Relaxed surfaces of YFe4B (P6/mmm)

Miller indices refer to the conventional cell with roughly a = 5.1 Å, c = 6.9 Å. A slab's termination, or an adsorbate's site, needn't be the most stable one. Unless it was free, the lattice is the bulk crystal's, which may come from another functional.

A (11-22) slab (10 B, 40 Fe and 10 Y atoms, net moment 93 μB), relaxed in r2SCAN:
60
Lattice="8.6909 0 0 0 8.7939 0 0 0 25.3115" pbc="T T F"
Fe 0.332 0 7.749
Y 1.274 4.397 8.446
Y 5.811 0 8.519
B 1.368 1.539 8.506
Fe 3.39 2.133 8.494
Fe 3.39 6.661 8.494
B 1.368 7.255 8.506
Fe 5.744 2.955 8.598
Fe 5.744 5.838 8.598
Fe 8.091 2.156 8.755
Fe 8.091 6.638 8.755
Fe 2.564 0 9.278
Fe 7.356 4.397 9.707
Fe 1.871 2.229 10.429
Fe 1.871 6.565 10.429
Y 8.603 0 10.626
Fe 4.253 1.445 10.585
B 8.597 2.942 10.612
Y 4.216 4.397 10.612
B 8.597 5.852 10.612
Fe 4.253 7.349 10.585
Fe 6.605 2.193 10.729
Fe 6.605 6.601 10.729
Fe 1.144 4.397 11.472
Fe 5.878 0 11.761
Fe 0.387 2.2 12.511
Fe 0.387 6.593 12.511
Y 2.759 0 12.656
B 7.104 1.459 12.656
Fe 2.759 2.921 12.656
Y 7.104 4.397 12.656
Fe 2.759 5.873 12.656
B 7.104 7.335 12.656
Fe 5.13 2.2 12.801
Fe 5.13 6.593 12.801
Fe 8.33 0 13.55
Fe 4.374 4.397 13.84
Fe 7.603 2.193 14.583
Fe 7.603 6.601 14.583
Y 5.606 0 14.685
Fe 1.265 1.445 14.727
B 5.612 2.942 14.7
Y 1.302 4.397 14.7
B 5.612 5.852 14.7
Fe 1.265 7.349 14.727
Fe 3.647 2.229 14.882
Fe 3.647 6.565 14.882
Fe 6.852 4.397 15.604
Fe 2.954 0 16.034
Fe 6.118 2.156 16.557
Fe 6.118 6.638 16.557
Fe 8.465 2.955 16.713
Fe 8.465 5.838 16.713
Y 8.397 0 16.793
B 4.15 1.539 16.805
Fe 2.128 2.133 16.818
Fe 2.128 6.661 16.818
B 4.15 7.255 16.805
Y 4.244 4.397 16.866
Fe 5.186 0 17.562

A (10-10) slab (6 B, 24 Fe and 6 Y atoms, net moment 53.7 μB), relaxed in r2SCAN with the first 12 atoms held:
36
Lattice="5.0771 0 0 0 7.0537 0 0 0 27.0252" pbc="T T F"
Y 2.539 0 12.047
Fe 0 2.012 12.047
Y 2.539 3.527 12.047
Fe 0 5.042 12.047
Fe 0 0 13.513
B 0 3.527 13.513
Fe 1.269 2.012 14.245
Fe 3.808 2.012 14.245
Fe 1.269 5.042 14.245
Fe 3.808 5.042 14.245
Fe 2.539 0 14.978
B 2.539 3.527 14.978
Y 0 3.527 7.587
Y 0 0 7.69
Fe 2.539 1.863 7.749
Fe 2.539 5.191 7.749
B 2.539 3.527 9.008
Fe 2.539 0 9.201
Fe 1.266 2.028 9.829
Fe 3.811 2.028 9.829
Fe 1.266 5.026 9.829
Fe 3.811 5.026 9.829
Fe 0 0 10.589
B 0 3.527 10.558
Y 0 3.527 16.429
Y 0 0 16.483
Fe 2.539 1.988 16.455
Fe 2.539 5.066 16.455
B 2.539 3.527 17.883
Fe 2.539 0 18.049
Fe 1.262 2.063 18.648
Fe 3.815 2.063 18.648
Fe 1.262 4.991 18.648
Fe 3.815 4.991 18.648
B 0 3.527 19.209
Fe 0 0 19.383

A (10-11) slab (12 B, 48 Fe and 12 Y atoms, net moment 110.9 μB), relaxed in r2SCAN:
72
Lattice="5.0771 0 0 0 16.6238 0 0 0 26.4941" pbc="T T F"
Y 0 2.923 7.685
Fe 2.539 6.818 8.335
Fe 0 15.118 8.297
Fe 2.539 4.337 8.572
Fe 0 12.591 8.556
Fe 1.262 0.558 8.779
Fe 3.815 0.558 8.779
B 2.539 2.241 8.762
Fe 1.299 8.958 8.802
Fe 3.778 8.958 8.802
B 0 10.517 8.92
Y 0 6.052 9.521
Y 2.539 14.309 9.479
B 0 1.478 10.143
B 2.539 9.755 10.241
Fe 1.301 11.402 10.23
Fe 3.776 11.402 10.23
Fe 1.271 3.128 10.27
Fe 3.806 3.128 10.27
Fe 0 15.99 10.544
Fe 2.539 7.685 10.57
Fe 0 13.517 10.744
Fe 2.539 5.233 10.783
Y 2.539 0.678 11.382
Y 0 8.996 11.413
Fe 0 4.446 11.998
Fe 2.539 12.747 11.972
Fe 0 1.973 12.177
Fe 2.539 10.292 12.229
Fe 1.274 14.846 12.421
Fe 3.803 14.846 12.421
Fe 1.266 6.54 12.462
Fe 3.811 6.54 12.462
B 2.539 8.213 12.64
B 0 16.517 12.6
Y 2.539 3.66 13.247
Y 0 11.972 13.247
B 0 7.427 13.894
B 2.539 15.731 13.854
Fe 1.266 0.78 14.032
Fe 3.811 0.78 14.032
Fe 1.274 9.098 14.073
Fe 3.803 9.098 14.073
Fe 0 5.347 14.317
Fe 2.539 13.652 14.265
Fe 0 2.874 14.496
Fe 2.539 11.197 14.522
Y 2.539 6.642 15.112
Y 0 14.948 15.081
Fe 2.539 2.087 15.711
Fe 0 10.427 15.75
Fe 0 7.954 15.95
Fe 2.539 16.259 15.925
Fe 1.271 4.192 16.224
Fe 3.806 4.192 16.224
Fe 1.301 12.542 16.264
Fe 3.776 12.542 16.264
B 2.539 14.189 16.253
B 0 5.842 16.351
Y 0 1.268 16.973
Y 2.539 9.635 17.015
B 0 13.427 17.574
B 2.539 5.079 17.732
Fe 1.262 6.762 17.715
Fe 3.815 6.762 17.715
Fe 1.299 14.986 17.693
Fe 3.778 14.986 17.693
Fe 2.539 2.983 17.922
Fe 0 11.353 17.939
Fe 2.539 0.502 18.16
Fe 0 8.826 18.197
Y 0 4.397 18.809

A (11-20) slab (10 B, 40 Fe and 10 Y atoms, net moment 90.6 μB), relaxed in r2SCAN with the first 24 atoms held:
60
Lattice="7.0537 0 0 0 8.7939 0 0 0 26.7236" pbc="T T F"
Y 0 0 11.458
Y 3.527 0 11.458
Fe 0 2.931 11.458
B 3.527 2.931 11.458
Fe 2.012 4.397 11.458
Fe 5.042 4.397 11.458
Fe 0 5.863 11.458
B 3.527 5.863 11.458
Fe 2.012 2.198 12.727
Fe 5.042 2.198 12.727
Fe 2.012 6.595 12.727
Fe 5.042 6.595 12.727
Fe 2.012 0 13.996
Fe 5.042 0 13.996
Fe 0 1.466 13.996
B 3.527 1.466 13.996
Y 0 4.397 13.996
Y 3.527 4.397 13.996
Fe 0 7.328 13.996
B 3.527 7.328 13.996
Fe 2.012 2.198 15.266
Fe 5.042 2.198 15.266
Fe 2.012 6.595 15.266
Fe 5.042 6.595 15.266
Fe 1.914 2.101 7.718
Fe 5.139 2.101 7.718
Fe 1.914 6.692 7.718
Fe 5.139 6.692 7.718
Fe 2.127 0 8.893
Fe 4.927 0 8.893
B 3.527 1.546 8.893
Y 0 4.397 8.909
Y 3.527 4.397 8.86
B 3.527 7.248 8.893
Fe 0 1.375 8.967
Fe 0 7.419 8.967
Fe 1.998 2.223 10.17
Fe 5.055 2.223 10.17
Fe 1.998 6.571 10.17
Fe 5.055 6.571 10.17
Y 0 0 16.485
Fe 0 2.918 16.524
Fe 0 5.876 16.524
Y 3.527 0 16.566
B 3.527 2.928 16.573
Fe 2.006 4.397 16.563
Fe 5.048 4.397 16.563
B 3.527 5.866 16.573
Fe 1.978 2.228 17.868
Fe 5.076 2.228 17.868
Fe 1.978 6.566 17.868
Fe 5.076 6.566 17.868
B 3.527 1.442 18.927
Y 0 4.397 18.915
B 3.527 7.352 18.927
Fe 0 1.348 18.985
Y 3.527 4.397 19.035
Fe 0 7.446 18.985
Fe 2.107 0 19.126
Fe 4.947 0 19.126

A (0001) slab (4 B, 16 Fe and 4 Y atoms, net moment 35.4 μB), relaxed in r2SCAN with the first 9 atoms held:
24
Lattice="5.0771 0 0 -2.5386 4.3969 0 0 0 27.3956" pbc="T T F"
Y 0 0 11.177
B 2.539 1.466 11.177
B 0 2.931 11.177
Fe 2.539 0 12.692
Fe -1.269 2.198 12.692
Fe 1.269 2.198 12.692
Y 0 0 14.704
Fe 2.539 1.466 14.704
Fe 0 2.931 14.704
Y 0 0 7.673
Fe 2.539 1.466 7.711
Fe 0 2.931 7.711
Fe 2.539 0 9.666
Fe -1.269 2.198 9.666
Fe 1.269 2.198 9.666
Fe 2.539 0 16.715
Fe -1.269 2.198 16.715
Fe 1.269 2.198 16.715
Y 0 0 18.245
B 2.539 1.466 18.21
B 0 2.931 18.21
Fe 2.539 0 19.703
Fe -1.269 2.198 19.703
Fe 1.269 2.198 19.703

A (11-20) slab (10 B, 40 Fe and 10 Y atoms, net moment 90.7 μB), relaxed in r2SCAN:
60
Lattice="7.0537 0 0 0 8.7939 0 0 0 27.9929" pbc="T T F"
Fe 1.889 6.516 7.744
Fe 5.165 6.516 7.744
Y 3.527 0.072 8.836
Fe 2.122 4.379 8.89
Fe 4.932 4.379 8.89
B 3.527 5.93 8.891
Fe 0 3.019 8.966
Fe 0 5.746 9.009
Y 0 8.713 8.992
B 3.527 2.935 9.07
Fe 1.982 2.175 10.133
Fe 5.072 2.175 10.133
Fe 2.007 6.622 10.169
Fe 5.047 6.622 10.169
Fe 2.014 0.013 11.43
Fe 5.04 0.013 11.43
Fe 0 1.475 11.446
B 3.527 1.475 11.421
Y 3.527 4.406 11.437
B 3.527 7.355 11.441
Y 0 4.393 11.497
Fe 0 7.322 11.471
Fe 2.023 2.201 12.724
Fe 5.031 2.201 12.724
Fe 2.022 6.611 12.724
Fe 5.032 6.611 12.724
Y 0 0.011 13.996
Y 3.527 0.011 13.996
Fe 0 2.93 13.996
B 3.527 2.946 13.996
Fe 2.013 4.412 13.996
Fe 5.04 4.412 13.996
Fe 0 5.883 13.996
B 3.527 5.872 13.996
Fe 2.023 2.201 15.269
Fe 5.031 2.201 15.269
Fe 2.022 6.611 15.269
Fe 5.032 6.611 15.269
Fe 0 1.475 16.546
Y 0 4.393 16.496
Fe 0 7.322 16.522
Fe 2.014 0.013 16.563
Fe 5.04 0.013 16.563
B 3.527 1.475 16.572
Y 3.527 4.406 16.556
B 3.527 7.355 16.552
Fe 2.007 6.622 17.823
Fe 5.047 6.622 17.823
Fe 1.982 2.175 17.86
Fe 5.072 2.175 17.86
B 3.527 2.935 18.923
Fe 0 3.019 19.027
Fe 0 5.746 18.984
Y 0 8.713 19.001
Fe 2.122 4.379 19.103
Fe 4.932 4.379 19.103
B 3.527 5.93 19.101
Y 3.527 0.072 19.157
Fe 1.889 6.516 20.249
Fe 5.165 6.516 20.249

A (10-11) slab (6 B, 24 Fe and 6 Y atoms, net moment 55.3 μB), relaxed in r2SCAN with the first 14 atoms held:
36
Lattice="5.0771 0 0 2.5386 8.3119 0 0 0 25.8722" pbc="T T F"
Fe 2.539 5.211 10.759
Y 2.539 0.667 11.381
Fe 5.077 4.435 12.003
Fe 5.077 1.953 12.183
Fe 3.808 6.53 12.446
Fe 6.346 6.53 12.446
B 2.539 8.204 12.625
Y 2.539 3.66 13.247
B 5.077 7.428 13.869
Fe 1.269 0.79 14.048
Fe 3.808 0.79 14.048
Fe 5.077 5.367 14.311
Fe 5.077 2.885 14.491
Y 2.539 6.653 15.113
Y 5.077 2.893 7.688
Fe 2.539 6.764 8.309
Fe 2.539 4.294 8.561
Fe 1.261 0.53 8.773
Fe 3.816 0.53 8.773
B 2.539 2.212 8.776
Y 5.077 6.008 9.502
B 5.077 1.46 10.146
Fe 1.27 3.108 10.279
Fe 3.807 3.108 10.279
Fe 2.539 7.67 10.558
Fe 2.539 2.115 15.739
Fe 5.077 7.955 15.934
Fe 3.842 4.225 16.274
Fe 6.313 4.225 16.274
B 5.077 5.882 16.288
Y 5.077 1.305 16.996
B 2.539 5.114 17.582
Fe 3.833 6.68 17.713
Fe 6.321 6.68 17.713
Fe 2.539 3.029 17.934
Fe 2.539 0.49 18.168

A (10-12) slab (8 B, 32 Fe and 8 Y atoms, net moment 72.3 μB), relaxed in r2SCAN:
48
Lattice="5.0771 0 0 0 11.2733 0 0 0 25.9171" pbc="T T F"
Fe 2.539 1.302 7.761
B 2.539 3.329 7.983
Fe 0 9.03 8.062
Y 0 2.237 8.657
Fe 1.263 4.856 8.684
Fe 3.814 4.856 8.684
Y 2.539 7.911 8.934
Fe 1.287 10.837 9.055
Fe 3.79 10.837 9.055
Fe 0 6.71 9.74
B 2.539 1.07 9.791
Fe 2.539 3.144 10.015
Fe 0 9.111 10.39
Fe 2.539 5.575 10.641
B 0 11.205 10.696
Fe 1.253 1.45 11.378
Fe 3.824 1.45 11.378
Y 0 4.39 11.553
Y 2.539 10.068 11.619
Fe 1.268 7.388 11.771
Fe 3.809 7.388 11.771
Fe 2.539 3.263 12.507
B 0 8.905 12.502
Fe 0 11.008 12.787
Fe 2.539 5.663 13.13
Fe 0 2.134 13.41
B 2.539 7.766 13.415
Fe 1.27 9.282 14.146
Fe 3.807 9.282 14.146
Y 0 6.602 14.298
Y 2.539 1.007 14.364
Fe 1.285 3.947 14.539
Fe 3.792 3.947 14.539
B 2.539 5.465 15.221
Fe 0 11.096 15.276
Fe 2.539 7.559 15.527
Fe 0 2.253 15.903
B 0 4.327 16.126
Fe 2.539 9.961 16.177
Fe 1.251 5.833 16.862
Fe 3.826 5.833 16.862
Y 0 8.759 16.983
Fe 1.276 0.541 17.233
Fe 3.802 0.541 17.233
Y 2.539 3.161 17.26
B 0 2.068 17.934
Fe 2.539 7.64 17.855
Fe 0 4.096 18.156

A (11-23) slab (12 B, 48 Fe and 12 Y atoms, net moment 109.7 μB), relaxed in r2SCAN with the first 27 atoms held:
72
Lattice="8.7939 0 0 4.3969 10.3805 0 0 0 25.2855" pbc="T T F"
Fe 8.794 1.564 10.735
Fe 6.595 7.091 11.1
Fe 10.992 7.091 11.1
Y 4.397 9.052 11.349
B 7.328 9.052 11.349
B 10.26 9.052 11.349
Fe 2.198 0.632 11.598
Fe 6.595 0.632 11.598
Fe 4.397 6.16 11.963
Fe 1.466 2.931 12.212
Y 4.397 2.931 12.212
Fe 7.328 2.931 12.212
Fe 8.794 10.082 12.46
Fe 6.595 5.229 12.825
Fe 10.992 5.229 12.825
B 5.863 7.19 13.074
Y 8.794 7.19 13.074
B 11.725 7.19 13.074
Fe 6.595 9.15 13.323
Fe 10.992 9.15 13.323
Fe 8.794 4.298 13.688
Fe 2.931 1.068 13.937
Fe 5.863 1.068 13.937
Y 8.794 1.068 13.937
Fe 4.397 8.219 14.186
Fe 2.198 3.367 14.55
Fe 6.595 3.367 14.55
Y 8.794 2.534 7.716
Fe 2.003 0.594 7.774
Fe 6.791 0.594 7.774
B 2.797 2.445 7.934
B 5.997 2.445 7.934
Fe 2.284 4.388 8.267
Fe 6.509 4.388 8.267
Fe 4.397 9.951 8.555
Y 4.397 6.753 8.726
Fe 7.352 6.661 8.821
Fe 10.235 6.661 8.821
Fe 4.397 3.395 8.905
Fe 6.57 8.915 9.377
Fe 11.018 8.915 9.377
Y 4.397 0.496 9.486
B 1.478 0.516 9.684
B 7.316 0.516 9.684
Fe 2.182 2.492 9.874
Fe 6.612 2.492 9.874
Fe 8.794 8.024 10.261
Fe 2.952 4.812 10.477
Fe 5.842 4.812 10.477
Y 8.794 4.778 10.509
Y 4.397 5.301 14.739
B 7.345 5.32 14.769
B 10.243 5.32 14.769
Fe 6.591 7.285 15.044
Fe 10.997 7.285 15.044
Fe 4.397 2.442 15.517
Y 8.794 9.59 15.585
Fe 5.829 9.559 15.676
Fe 11.759 9.559 15.676
Fe 8.794 6.329 15.906
Fe 2.178 1.488 16.234
Fe 6.616 1.488 16.234
B 2.883 3.46 16.516
B 5.911 3.46 16.516
Y 8.794 3.535 16.697
Fe 6.538 5.422 16.679
Fe 11.05 5.422 16.679
Fe 8.794 0.543 16.989
Y 4.397 7.537 17.246
Fe 7.355 7.713 17.23
Fe 10.233 7.713 17.23
Fe 4.397 4.336 17.502

A (10-13) slab (10 B, 40 Fe and 10 Y atoms, net moment 89.8 μB), relaxed in r2SCAN with the first 24 atoms held:
60
Lattice="5.0771 0 0 2.5386 14.9583 0 0 0 25.3678" pbc="T T F"
Y 5.077 1.663 10.76
Fe 1.269 4.316 11.059
Fe 3.808 4.316 11.059
Fe 5.077 8.496 11.106
B 2.539 0.371 11.451
Fe 2.539 12.03 11.498
Y 2.539 7.204 11.797
Fe 2.539 2.378 12.096
B 2.539 14.037 12.142
Fe 5.077 5.911 12.488
Fe 3.808 10.091 12.534
Fe 6.346 10.091 12.534
Y 5.077 12.744 12.834
Fe 1.269 0.439 13.133
Fe 3.808 0.439 13.133
Fe 2.539 4.619 13.179
B 2.539 11.452 13.525
Fe 5.077 8.152 13.571
Y 5.077 3.326 13.87
B 5.077 10.159 14.216
Fe 2.539 13.459 14.17
Fe 2.539 2.034 14.561
Fe 1.269 6.214 14.608
Fe 3.808 6.214 14.608
Y 5.077 0.116 7.829
Fe 2.539 10.138 8.091
B 5.077 6.95 8.2
Y 2.539 5.594 8.447
Fe 1.267 2.859 8.516
Fe 3.81 2.859 8.516
Fe 5.077 13.607 8.472
Fe 3.793 8.192 9.017
Fe 6.361 8.192 9.017
Fe 2.539 12.387 9.06
Fe 2.539 0.917 9.373
B 5.077 4.28 9.365
Y 5.077 11.045 9.751
Fe 5.077 6.255 10.043
B 2.539 2.94 10.112
Fe 2.539 9.785 10.406
Fe 3.806 13.954 10.45
Fe 6.348 13.954 10.45
Y 2.539 8.937 14.93
Fe 3.817 11.547 15.224
Fe 6.337 11.547 15.224
Fe 5.077 0.736 15.255
Fe 2.539 4.267 15.625
B 5.077 7.564 15.555
Y 5.077 14.424 15.91
Fe 5.077 9.59 16.218
B 2.539 6.247 16.283
Fe 1.259 2.323 16.65
Fe 3.818 2.323 16.65
Fe 2.539 13.093 16.595
Fe 3.821 7.598 17.148
Fe 6.333 7.598 17.148
Y 5.077 4.889 17.214
Fe 5.077 11.824 17.234
B 2.539 3.557 17.474
Fe 5.077 0.399 17.568

A (20-21) slab (10 B, 40 Fe and 10 Y atoms, net moment 91.8 μB), relaxed in r2SCAN with the first 24 atoms held:
60
Lattice="5.0771 0 0 2.5386 14.7768 0 0 0 25.4446" pbc="T T F"
Fe 2.539 13.032 10.798
Fe 5.077 3.505 10.899
Fe 3.808 10.894 10.899
Fe 6.346 10.894 10.899
B 5.077 9.229 11.148
Y 2.539 5.426 11.498
B 5.077 1.623 11.848
Fe 5.077 7.347 12.097
Fe 3.808 14.735 12.097
Fe 6.346 14.735 12.097
Fe 5.077 12.596 12.198
Y 2.539 8.793 12.547
Fe 5.077 4.99 12.897
Fe 1.269 2.851 12.998
Fe 3.808 2.851 12.998
Fe 5.077 10.239 12.998
B 2.539 1.187 13.247
Y 2.539 12.16 13.597
B 5.077 8.357 13.947
Fe 1.269 6.692 14.195
Fe 3.808 6.692 14.195
Fe 5.077 14.081 14.195
Fe 2.539 4.554 14.296
Y 5.077 0.75 14.646
B 2.539 2.877 7.8
Fe 1.259 1.323 7.937
Fe 3.818 1.323 7.937
Fe 2.539 8.589 8.016
Fe 2.539 13.906 8.048
Y 5.077 10.062 8.34
Fe 2.539 6.207 8.737
Fe 1.263 4.072 8.763
Fe 3.814 4.072 8.763
Fe 2.539 11.591 8.906
B 5.077 2.49 9.104
Y 5.077 13.51 9.392
B 2.539 9.677 9.736
Fe 5.077 0.589 9.974
Fe 5.077 5.854 9.973
Fe 3.807 7.985 9.988
Fe 6.347 7.985 9.988
Y 2.539 2.056 10.467
Fe 5.077 11.767 14.985
Fe 2.539 2.204 15.118
Fe 3.816 9.591 15.124
Fe 6.339 9.591 15.124
B 2.539 7.904 15.424
Y 5.077 4.058 15.696
B 2.539 0.292 16.009
Fe 2.539 5.965 16.178
Fe 2.539 11.373 16.303
Fe 3.822 13.469 16.38
Fe 6.332 13.469 16.38
Y 5.077 7.46 16.799
Fe 2.539 3.656 17.049
Fe 2.539 9.148 17.147
Fe 1.282 1.454 17.174
Fe 3.795 1.454 17.174
B 2.539 14.685 17.304
Y 5.077 11.032 17.696

A (11-21) slab (10 B, 40 Fe and 10 Y atoms, net moment 90.6 μB), relaxed in r2SCAN with the first 21 atoms held:
60
Lattice="8.6909 0 0 4.2419 7.5854 0 0 0 27.0747" pbc="T T F"
Y 4.242 2.488 11.746
Fe 11.45 5.016 11.746
Fe 9.967 7.545 11.746
Fe 9.817 3.209 12.259
Fe 7.592 7.002 12.259
Fe 12.341 7.238 12.427
B 8.587 1.638 12.94
Y 7.104 4.167 12.94
B 5.621 6.695 12.94
Fe 1.868 1.095 13.453
Fe 6.616 1.332 13.621
Fe 4.392 5.125 13.621
Fe 4.242 0.789 14.135
Fe 2.759 3.317 14.135
Y 9.967 5.846 14.135
Fe 9.075 2.774 14.648
Fe 6.851 6.567 14.648
Fe 5.133 3.011 14.816
B 7.104 2.468 15.329
B 5.621 4.996 15.329
Y 12.829 7.525 15.329
Fe 1.038 0.609 7.692
Y 8.429 4.944 8.182
B 10.021 2.496 8.287
B 7.07 7.528 8.287
Fe 3.278 1.923 8.615
Fe 8.119 2.155 8.923
Fe 5.844 6.034 8.923
Fe 5.655 1.696 9.393
Fe 4.24 4.107 9.393
Y 11.537 6.767 9.372
Fe 10.54 3.69 9.838
Fe 8.365 7.398 9.838
Fe 6.59 3.865 10.027
Y 1.409 0.827 10.581
B 8.578 3.354 10.555
B 7.114 5.85 10.555
Fe 9.097 5.336 11.021
Fe 7.349 1.758 11.23
Fe 5.122 5.556 11.23
Fe 7.587 4.45 15.856
Fe 5.859 0.908 16.001
Fe 3.653 4.671 16.001
Y 2.736 1.605 16.466
Fe 9.968 4.157 16.537
Fe 8.493 6.671 16.537
Fe 8.33 2.365 17.055
Fe 6.13 6.116 17.055
Fe 10.914 6.401 17.284
B 7.052 0.821 17.723
B 4.158 5.755 17.723
Y 5.57 3.267 17.785
Fe 0.29 0.17 18.202
Fe 5.129 0.356 18.345
Fe 2.814 4.303 18.345
Fe 9.984 2.409 18.812
Fe 6.976 7.538 18.812
Y 8.456 4.96 18.898
Fe 7.71 1.873 19.375
Fe 5.398 5.815 19.375
